Relaxed structures: Im-3m Li(100) on Pm-3n V3Ge(100)

2 cells of Li(100) on 1 of V3Ge(100), with [011] along [010]; the film is strained by −3.7% and −3.7% in the plane and +7.7% along its normal. The learned potential PET-MAD placed the film on the substrate, for up to three pairs of terminations. DFT then relaxed up to 6 Å on each side of the interface, with the rest of the substrate held and the rest of the film rigid, and the same atoms of each slab alone.

The interface (Ge5Li14V15), relaxed in r2SCAN+rVV10:
34
Lattice="4.7298 0 0 0 4.7298 0 0 0 35.84" pbc="T T F"
V 4.724 2.364 6.562
Ge 4.727 4.729 7.503
V 2.363 1.23 7.721
V 2.363 3.496 7.708
V 0.002 2.365 8.686
V 1.189 0.002 9.965
V 3.545 0.002 9.965
Ge 2.367 2.367 10.039
V 0.003 2.365 11.164
Ge 0.003 0.002 12.325
V 2.368 1.176 12.339
V 2.368 3.557 12.338
V 0.002 2.367 13.519
V 1.18 0.002 14.688
V 3.559 0.003 14.688
Ge 2.368 2.368 14.671
V 0.01 2.369 15.922
Ge 4.717 0.004 17.017
V 2.367 1.224 16.991
V 2.366 3.514 16.996
Li 4.633 2.376 18.486
Li 1.169 0.018 19.278
Li 3.608 0.01 19.688
Li 2.188 2.379 20.102
Li 4.47 2.375 21.805
Li 1.883 0.011 22.056
Li 4.334 0.011 23.835
Li 1.969 2.376 23.835
Li 1.966 0.014 25.657
Li 4.33 2.379 25.657
Li 4.329 0.018 27.498
Li 1.964 2.383 27.498
Li 1.961 0.021 29.459
Li 4.326 2.386 29.459

The strained slab of Im-3m Li(100) alone (Li14), relaxed in r2SCAN+rVV10:
14
Lattice="4.7298 0 0 0 4.7298 0 0 0 25.6" pbc="T T F"
Li 1.95 0.013 7.176
Li 4.314 2.378 7.17
Li 4.317 0.011 9.064
Li 1.952 2.375 9.064
Li 1.955 0.009 10.924
Li 4.319 2.374 10.925
Li 4.322 0.008 12.784
Li 1.957 2.373 12.784
Li 1.954 0.011 14.605
Li 4.318 2.376 14.605
Li 4.317 0.016 16.447
Li 1.952 2.381 16.447
Li 1.949 0.019 18.408
Li 4.314 2.384 18.408

The interface (Ge5Li14V15), relaxed in r2SCAN+rVV10:
34
Lattice="4.7298 0 0 0 4.7298 0 0 0 35.84" pbc="T T F"
Ge 2.359 2.366 6.594
V 1.033 4.729 6.662
V 3.694 4.729 6.661
V 4.727 2.366 7.631
V 2.361 1.178 8.925
V 2.363 3.553 8.925
Ge 4.727 0 8.994
V 0 2.365 10.08
V 1.182 0 11.277
V 3.547 0 11.277
Ge 2.365 2.365 11.277
V 0 2.368 12.457
Ge 0 0.003 13.623
V 2.365 1.196 13.63
V 2.365 3.539 13.623
V 0 2.366 14.875
Ge 2.365 2.376 15.939
V 1.135 0.019 15.99
V 3.594 0.019 15.989
V 0 2.361 17.05
Li 2.364 1.801 18.453
Li 4.728 4.638 18.636
Li 2.362 4.218 20.125
Li 4.728 2.104 20.312
Li 2.363 1.915 22.058
Li 4.727 4.398 22.1
Li 4.727 1.98 24.003
Li 2.362 4.345 24.003
Li 2.358 1.983 25.825
Li 4.723 4.348 25.825
Li 4.722 1.988 27.666
Li 2.357 4.352 27.666
Li 2.354 1.99 29.628
Li 4.719 4.355 29.628
